Relaxed structures from a DFT study of interstitial O near the interface of amorphous Al2O3 on amorphous InGa3Zn2O8

They can include metastable forms and reference structures, such as a clean host or a free molecule. Learned potentials proposed many of the starting structures, and made any amorphous part.

A periodic cell (Al104Ga60In20O317Zn40, charge -2), relaxed in HSE06:
541
Lattice="11 11 0 -11 11 0 0 0 25.3497" pbc="T T T"
Al 0.396 11.828 0.028
Ga -2.708 14.853 0.124
Ga -2.696 3.889 0.266
O -3.085 9.215 0.259
O 7.804 9.397 0.254
O 0.307 9.889 0.28
O 0.259 20.937 0.302
In 2.501 3.938 0.411
In 2.488 14.883 0.375
Zn 7.214 11.262 0.533
Zn 3.537 11.696 0.64
O -5.41 7.144 0.68
O 5.561 7.26 0.711
Zn -7.491 11.727 0.687
Ga -1.394 9.088 0.875
Zn -2.775 11.896 0.897
Ga -5.479 16.27 0.93
Ga 3.455 7.368 0.977
Ga 5.507 16.223 0.957
Ga 3.392 18.304 0.985
Ga -1.455 20.139 0.954
O -2.074 5.473 1.085
O 3.667 5.5 1.14
O 3.649 16.439 1.124
In -0.031 6.203 1.2
O 1.526 7.701 1.16
O -5.279 14.235 1.181
O 5.79 14.191 1.208
O -2.064 16.357 1.237
In -0.077 17.201 1.225
O 1.485 18.738 1.195
O -2.031 2.856 1.641
O -2.092 13.776 1.602
Zn -0.081 2.914 1.669
O 3.285 10.143 1.745
O -8.085 13.343 1.689
O 3.031 13.322 1.672
Zn -0.129 13.92 1.696
O 0.33 1.029 1.756
O -7.742 10.157 1.759
Zn 1.46 9.619 1.877
Zn -9.578 9.687 1.897
O 0.456 12.066 1.875
O -4.437 11.49 2.052
O -1.874 10.513 2.186
O 8.989 10.512 2.207
O 6.242 11.363 2.213
O 0.721 4.522 2.347
O -1.102 7.772 2.312
O -1.146 18.796 2.34
O 0.682 15.519 2.377
Ga -4.937 13.132 2.573
Ga 6.022 13.106 2.633
Zn -2.688 6.415 2.726
O -7.08 7.815 2.736
O -5.035 5.513 2.787
O 3.918 7.852 2.771
O -5.022 16.548 2.773
Zn -2.716 17.452 2.758
O -3.745 7.991 3.093
O 7.23 8.026 3.099
Ga 10.288 11.4 3.141
Ga -0.607 11.359 3.218
Zn -2.414 14.787 3.192
Zn -2.331 3.66 3.318
Ga -5.388 7.303 3.29
Ga 5.6 7.316 3.325
In -3.678 10.022 3.309
Ga 2.805 13.022 3.438
Ga -7.164 9.91 3.456
Ga 3.862 9.906 3.457
In 7.294 10.034 3.462
Ga -8.181 13.043 3.466
O 0.442 9.798 3.618
O 0.378 20.85 3.612
O -6.341 13.546 3.833
O 0.963 6.747 3.939
O 4.64 13.56 3.876
Zn -6.232 15.59 3.878
Zn 4.752 15.589 3.915
O 0.95 17.765 3.945
Ga -0.295 8.073 3.955
O 7.256 13.438 3.971
O -3.734 13.516 3.954
Ga -0.307 19.097 3.969
Ga 1.257 4.848 4.08
Ga 1.248 15.852 4.091
O -8.136 11.388 4.161
O 2.881 11.376 4.159
O -1.009 1.835 4.311
O -2.324 5.253 4.297
Zn 2.813 7.158 4.313
O -5.551 9.799 4.298
O -2.323 16.283 4.313
Zn 2.806 18.169 4.3
O 5.428 9.777 4.399
O -0.96 12.789 4.355
O 1.749 2.982 4.58
O 1.774 13.989 4.567
O 3.107 5.221 4.667
O 3.099 16.246 4.691
O -2.433 10.67 4.926
O -8.009 8.949 5.011
O 2.979 8.931 5.044
O 8.586 10.679 4.998
O -5.835 7.249 5.131
Zn -9.397 10.344 5.127
Zn 1.633 10.336 5.147
O 5.147 7.232 5.16
Ga -2.698 12.528 5.181
Ga 8.294 12.517 5.244
Ga -5.505 13.48 5.534
O -0.986 8.027 5.629
Ga 5.478 13.473 5.57
O -5.11 15.292 5.61
O 5.891 15.283 5.63
O -0.983 19.035 5.647
O 0.515 4.713 5.825
O 0.519 15.707 5.837
Zn -0.309 2.929 5.874
Ga -6.325 8.886 5.924
Zn -0.309 13.922 5.879
Ga 4.632 8.864 5.973
O -4.349 12.196 6.125
In -3.21 5.002 6.205
O 6.636 12.189 6.169
In -3.199 15.984 6.203
Zn 4.796 5.866 6.417
Zn 4.789 16.908 6.412
O -2.25 2.87 6.515
In 2.437 3.878 6.51
O -2.259 13.875 6.499
In 2.442 14.877 6.514
Zn -0.266 6.35 6.583
Zn -0.262 17.349 6.591
In -1.915 9.584 6.669
In 9.097 9.572 6.725
O 0.567 10.314 6.7
O -6.945 13.47 6.717
O 0.583 21.304 6.71
O 4.046 13.46 6.75
O 4.544 10.445 7.003
O -6.434 10.458 6.956
O -3.928 9.18 7.215
O 7.08 9.178 7.256
Ga -4.669 10.846 7.377
Ga 6.307 10.828 7.409
O 0.955 2.494 7.457
O -1.827 5.734 7.468
O 1.295 7.085 7.498
O 0.965 13.488 7.457
O -1.827 16.738 7.474
O 1.316 18.076 7.492
O 3.601 5.108 7.737
O -4.703 6.031 7.655
O 3.624 16.11 7.738
O -4.705 17.012 7.668
O -6.773 8.059 7.754
O 4.213 8.051 7.796
Ga 0.826 8.777 7.79
Zn -9.518 11.62 7.772
Zn 1.492 11.612 7.775
Ga 0.853 19.768 7.798
O -2.179 11.262 8.082
O 8.848 11.265 8.113
Ga -6.562 12.937 8.424
O -0.918 8.883 8.479
Ga 4.437 12.929 8.457
In -2.959 13.233 8.479
In 8.034 13.23 8.499
O -0.889 19.858 8.49
Ga -7.128 9.79 8.62
Zn 2.848 6.71 8.706
Ga 3.856 9.784 8.671
O -4.882 12.186 8.7
O 6.118 12.176 8.729
Zn 2.868 17.718 8.71
In -4.831 7.84 8.776
In 6.162 7.824 8.793
O -8.944 9.521 8.917
O 2.026 9.536 8.908
O -7.848 11.739 8.852
O 3.148 11.737 8.884
Ga 5.429 15.85 8.937
Ga -5.557 15.838 8.957
O -3.891 4.006 9.058
O -3.882 14.997 9.081
Ga 0.366 2.752 9.228
Zn -2.234 5.144 9.24
Ga 0.37 13.749 9.223
Zn -2.224 16.134 9.242
O -1.353 3.231 9.547
O -1.348 14.227 9.539
O -5.524 9.721 9.611
O 5.477 9.708 9.638
O -6.532 14.305 9.642
O 0.266 0.88 9.699
O 0.248 11.876 9.69
O 4.476 14.314 9.653
Ga -1.417 10.942 9.781
Ga 9.596 10.962 9.815
O 1.593 3.96 9.876
Ga -1.513 7.928 9.931
O 1.597 14.964 9.863
Ga -1.511 18.923 9.936
O -6.145 6.313 9.973
O 4.861 6.297 9.982
O -3.231 7.328 9.975
O -3.228 18.329 9.985
O -0.948 6.251 10.37
Zn 1.924 11.05 10.364
Zn -9.04 11.055 10.356
O -0.95 17.246 10.383
O 2.088 6.909 10.639
Zn 6.304 11.249 10.575
Zn -4.709 11.264 10.56
O -2.778 12.024 10.566
O 8.224 12.034 10.588
O 2.093 17.915 10.64
Ga 3.075 3.347 10.841
Ga 3.076 14.358 10.839
O -1.215 9.488 11
O -1.217 20.489 11.003
In 0.705 5.408 11.218
In 0.714 16.404 11.208
O -8.009 9.798 11.349
O 2.988 9.789 11.325
O -8.553 12.739 11.516
O 2.444 12.748 11.5
In -1.834 2.617 11.702
In -1.832 13.596 11.694
Zn -3.163 6.331 11.755
Ga 4.451 6.353 11.783
Zn -3.151 17.308 11.751
Ga 4.449 17.372 11.781
Ga 2.203 8.274 11.902
Ga 2.206 19.279 11.905
O 3.581 15.666 12.049
O -0.034 3.577 12.091
O -2.822 4.464 12.148
O 3.585 4.65 12.055
O -5.662 12.012 12.087
O 5.338 12.018 12.079
O -0.022 14.557 12.079
O -2.809 15.447 12.143
O -4.919 6.926 12.431
O 6.088 6.902 12.429
Zn 3.703 11.135 12.518
Zn -7.289 11.119 12.56
O -0.685 1.058 12.822
Ga 1.099 1.502 12.819
O -0.683 12.053 12.826
Ga 1.092 12.527 12.804
Ga -1.138 9.116 12.865
Ga -1.136 20.104 12.859
O 3.507 7.463 12.981
O -2.497 7.857 12.972
O 0.634 8.331 12.992
O 3.501 18.471 12.993
O -2.487 18.841 12.971
O 0.634 19.329 12.991
O 0.676 5.661 13.314
O 0.685 16.653 13.3
Ga -4.784 12.833 13.442
Ga 6.207 12.85 13.427
O -8.991 11.039 13.54
O 2.014 11.054 13.502
Ga -4.246 8.244 13.587
Ga 6.758 8.229 13.561
O -2.942 13.099 13.62
O 8.05 13.104 13.62
O -4.982 14.645 13.701
O 6.004 14.654 13.702
Al -3.173 4.1 13.839
O -4.431 10.038 13.822
O 6.584 10.023 13.793
Zn -6.851 15.116 13.786
Al -3.157 15.083 13.837
Zn 4.131 15.139 13.786
Al 0.163 4.075 13.866
Al 0.171 15.069 13.854
O 1.381 2.789 14.034
O 1.406 13.803 14.023
Al 0.727 7.082 14.293
Al 0.739 18.071 14.278
O 9.725 10.022 14.447
O -1.28 10.02 14.461
O -1.466 4.039 14.604
Ga -1.534 11.939 14.597
Ga 9.459 11.94 14.582
O -1.451 15.043 14.594
O -3.501 5.61 14.807
Al -7.224 7.514 14.848
Al 3.778 7.501 14.827
O -3.485 16.6 14.801
O 4.233 5.704 15.017
O 4.22 16.711 15.027
O -5.215 7.611 15.122
O 5.807 7.603 15.113
O -7.557 9.309 15.127
O 3.468 9.309 15.077
Al 2.099 10.477 15.137
O 5.538 12.348 15.129
O -5.465 12.351 15.145
Al -8.924 10.469 15.186
O 2.127 6.825 15.275
O -0.651 7.279 15.332
Al 6.502 10.829 15.328
O 2.121 17.828 15.281
O -0.635 18.283 15.319
Al -4.499 10.834 15.367
O 3.337 3.435 15.517
O 3.331 14.443 15.52
Al -5.097 16.783 15.643
Al -5.113 5.804 15.654
Al -2.21 6.494 15.731
Al -2.187 17.481 15.721
Al 1.518 2.528 15.812
O 0.869 4.31 15.841
Al 1.526 13.527 15.803
O 0.858 15.312 15.839
O -0.44 1.922 15.869
Al 2.568 5.141 15.85
O -2.908 11.398 15.915
O 8.086 11.384 15.91
O -0.401 12.934 15.852
Al 2.557 16.147 15.863
Al -1.002 19.989 15.947
Al -1.009 8.99 15.975
O 0.77 9.632 15.966
O -8.671 11.974 16.048
O 2.36 11.974 16.023
O 0.722 20.645 16.033
O -2.718 8.2 16.083
O -2.678 19.204 16.092
Al -6.166 13.695 16.194
Al 4.833 13.701 16.17
Al -1.175 3.559 16.382
Al -1.124 14.583 16.381
O 5.812 9.78 16.536
O -5.129 15.124 16.5
O 5.853 15.133 16.491
O -5.203 9.784 16.561
Al 4.147 9.339 16.74
Al -4.352 8.208 16.802
Al 6.669 8.198 16.758
Al -6.864 9.346 16.798
O -1.971 5.185 16.938
O -2.807 13.895 16.939
O -1.927 16.2 16.936
O -2.861 2.878 16.97
O -6.9 7.628 17.026
O 4.091 7.629 17.003
O -4.271 6.363 17.214
O -4.242 17.364 17.187
Al -3.636 4.438 17.379
Al -3.594 15.431 17.366
Al -2.962 12.24 17.488
Al 8.034 12.211 17.483
O 2.649 5.306 17.596
O -8.066 10.207 17.613
O 2.976 10.199 17.591
O 2.637 16.306 17.607
O 1.619 2.588 17.749
Al 1.222 9.637 17.7
O -6.631 12.956 17.681
O 4.415 12.951 17.663
O 1.649 13.592 17.747
Al 1.203 20.617 17.768
O -0.763 9.123 17.907
Al -8.243 12.036 17.916
Al 2.782 12.03 17.891
Al 2.909 6.983 18.134
O -0.724 20.119 18.103
O -0.597 3.482 18.177
O 1.464 7.991 18.232
O -0.562 14.489 18.204
Al 2.94 17.968 18.168
O 1.483 18.954 18.238
Al 1.264 4.346 18.317
O 6.627 11.6 18.345
O -4.373 11.684 18.332
O -1.49 11.841 18.385
Al 1.283 15.341 18.363
Al 0.012 1.811 18.499
O 0.202 5.747 18.506
O -4.071 8.503 18.533
O 6.964 8.513 18.483
O -10.026 11.218 18.549
O 1.036 11.234 18.5
O 9.458 11.829 18.452
Al 0.047 12.811 18.5
O 0.217 16.731 18.647
Al -1.437 5.082 18.924
Al -3.658 6.819 19.002
Al -0.149 7.436 18.957
Al -1.437 16.055 19.012
Al -3.652 17.808 18.957
Al -0.156 18.442 18.98
O -3.41 4.791 19.103
O -1.902 6.881 19.083
O -3.377 15.77 19.092
O -1.908 17.858 19.12
Al -1.451 10.25 19.182
Al -5.743 12.541 19.201
Al 5.237 12.541 19.215
Al 9.564 10.276 19.335
Al 6.47 10.02 19.411
O -6.279 9.331 19.577
O 4.796 9.327 19.585
O 3.481 11.938 19.637
Al -4.537 9.926 19.651
O -7.591 11.947 19.668
O 3.491 6.81 19.768
O 3.582 17.758 19.774
O 1.929 4.259 20.055
O 6.014 6.401 20.057
O 1.977 15.229 20.074
O 0.556 1.904 20.203
O -4.928 6.428 20.194
O -2.864 10.25 20.153
O 8.069 10.152 20.215
O 0.571 12.852 20.228
O 6.091 13.847 20.172
O -4.958 13.885 20.175
O -0.288 9.992 20.43
Al 1.105 11.086 20.404
Al -9.891 11.164 20.443
Al -4.79 15.664 20.547
O -1.119 4.729 20.649
Al 5.002 7.822 20.593
Al -5.992 7.862 20.621
O -8.81 9.739 20.594
O 2.269 9.721 20.575
Al 3.911 10.485 20.646
O -5.303 11.44 20.603
O 5.733 11.406 20.61
Al 6.226 15.645 20.557
O 0.361 7.357 20.659
Al -7.123 10.494 20.661
O -1.141 15.69 20.749
O 0.291 18.522 20.683
Al 3.02 5.482 20.799
Al 3.04 16.48 20.834
O -0.447 21.347 20.753
Al 1.405 2.996 21.217
Al 1.362 14.018 21.234
O -4.555 8.875 21.318
O 4.439 4.618 21.37
O 4.435 15.518 21.389
Al 1.886 8.085 21.491
O 6.386 8.61 21.473
Al 6.688 12.69 21.547
Al 1.82 19.174 21.539
Al 0.185 5.741 21.558
Al -4.407 12.742 21.586
Al 0.143 16.852 21.57
O -7.282 8.21 21.883
O 3.718 8.162 21.859
Al 7.686 9.642 21.88
Al -3.062 9.793 21.904
O 8.362 13.351 21.945
O 1.916 17.282 21.917
O -3.717 4.835 22.043
O 1.933 6.173 21.985
O -2.746 13.379 22.038
O -3.737 15.927 22.028
Al -2.029 4.188 22.092
Al -2.136 15.092 22.135
Al -0.369 9.859 22.246
O 0.958 11.26 22.219
O -9.906 11.457 22.237
O 2.704 13.352 22.231
O -8.233 13.467 22.246
O 0.475 3.899 22.368
O -1.788 8.579 22.401
O 0.58 15.021 22.416
O -7.053 10.903 22.49
O -1.709 10.937 22.524
O 3.928 10.917 22.488
Al 4.163 14.279 22.632
Al -0.282 21.248 22.577
Al -6.828 14.45 22.668
O -1.824 20.169 22.733
O 7.081 11.138 22.759
O -4.057 11.207 22.842
O 5.671 13.389 22.845
O -5.377 13.526 22.848
O -1.014 17.19 22.815
O -1.066 5.779 22.899
O 0.928 8.73 22.956
Al 2.415 11.722 23
Al -8.439 11.844 23.038
O 0.892 19.878 23.051
Al -4.392 5.71 23.43
O -5.942 6.371 23.361
O 5.101 6.436 23.431
Al -4.323 16.827 23.437
Al -1.688 7.291 23.542
Al -6.733 7.883 23.497
Al 4.286 7.932 23.473
Al 5.414 10.848 23.471
Al -2.45 12.218 23.475
Al -1.66 18.577 23.541
Al -5.624 10.774 23.574
Al 8.744 12.725 23.574
O -1.699 3.547 23.944
O 10.069 11.577 23.895
O -1.649 14.931 23.921
Al 0.059 4.016 24.042
O -3.363 7.001 24.033
O -3.338 18.198 24.004
O -5.522 9.083 24.108
O 5.463 9.178 24.079
Al 0.099 15.09 24.073
O 4.077 14.444 24.393
O -6.944 14.556 24.424
O 2.966 8.075 24.625
O 2.936 19.018 24.642
Al 1.124 8.398 24.726
O -8.895 11.585 24.683
O 2.07 11.604 24.689
Al -5.318 13.57 24.742
O -4.349 4.532 24.808
O -3.529 13.144 24.768
Al 5.743 13.612 24.753
Al 1.094 19.42 24.793
O -0.626 7.673 24.931
O 5.211 11.831 24.941
O -5.98 11.893 24.878
O -1.3 11.923 24.86
O 7.548 12.944 24.874
O -4.306 15.744 24.866
O 0.959 5.182 24.984
Al 6.621 8.223 25.033
O 0.983 16.281 25.009
O -0.714 18.78 25.035
O 0.554 2.657 25.093
Al -4.315 8.149 25.055
O 0.648 13.749 25.149
Al 0.427 0.796 25.241
